Relaxed surfaces of GeNi5Te2 (I4/mmm)

Miller indices refer to the conventional cell with roughly a = 3.7 Å, c = 19.6 Å. A slab's termination, or an adsorbate's site, needn't be the most stable one. Unless it was free, the lattice is the bulk crystal's, which may come from another functional.

A (001) slab (GeNi5Te2), relaxed in RPBE:
8
Lattice="3.6403 0 0 0 3.6403 0 0 0 21.21" pbc="T T F"
Te 0 0 7.088
Ni 1.82 0 8.845
Ni 0 1.82 8.845
Ni 0 0 10.605
Ge 1.82 1.82 10.605
Ni 1.82 0 12.365
Ni 0 1.82 12.365
Te 0 0 14.122

A (001) slab with O added as an adsorbate (Ge2Ni10OTe4), relaxed in RPBE with the first 10 atoms held:
17
Lattice="3.6403 3.6403 0 -3.6403 3.6403 0 0 0 21.21" pbc="T T F"
Te 0 0 5.838
Te 0 3.64 5.838
Ni 0 1.82 7.595
Ni -1.82 3.64 7.595
Ni 1.82 3.64 7.595
Ni 0 5.46 7.595
Ni 0 0 9.355
Ge -1.82 1.82 9.355
Ge 1.82 1.82 9.355
Ni 0 3.64 9.355
Ni 1.82 3.64 11.018
Ni -1.82 3.64 11.056
Ni 0 1.82 11.216
Ni 0 5.46 11.216
Te -3.598 3.64 12.968
Te -0.042 3.64 12.968
O -1.82 3.64 14.049

A (001) slab with O added as an adsorbate (Ge2Ni10OTe4), relaxed in RPBE with the first 10 atoms held:
17
Lattice="3.6403 3.6403 0 -3.6403 3.6403 0 0 0 21.21" pbc="T T F"
Te 0 0 5.838
Te 0 3.64 5.838
Ni 0 1.82 7.595
Ni -1.82 3.64 7.595
Ni 1.82 3.64 7.595
Ni 0 5.46 7.595
Ni 0 0 9.355
Ge -1.82 1.82 9.355
Ge 1.82 1.82 9.355
Ni 0 3.64 9.355
Ni 0 1.841 11.136
Ni -1.799 3.64 11.137
Ni 1.8 3.64 11.136
Ni 0 5.44 11.136
Te 0 0 12.819
Te 0.001 3.64 12.916
O 3.636 3.64 14.666

A (001) slab with O2H added as an adsorbate (Ge2HNi10O2Te4), relaxed in RPBE with the first 10 atoms held:
19
Lattice="3.6403 3.6403 0 -3.6403 3.6403 0 0 0 21.21" pbc="T T F"
Te 0 0 5.838
Te 0 3.64 5.838
Ni 0 1.82 7.595
Ni -1.82 3.64 7.595
Ni 1.82 3.64 7.595
Ni 0 5.46 7.595
Ni 0 0 9.355
Ge -1.82 1.82 9.355
Ge 1.82 1.82 9.355
Ni 0 3.64 9.355
Ni 0.012 1.815 11.146
Ni 1.835 3.639 11.089
Ni -0.002 5.478 11.109
Ni -1.826 3.653 11.153
Te 0.012 0.022 12.943
Te 0.028 3.67 12.862
O -2.098 4.943 14.344
O -2.224 4.611 15.744
H 0.972 1.768 16.097
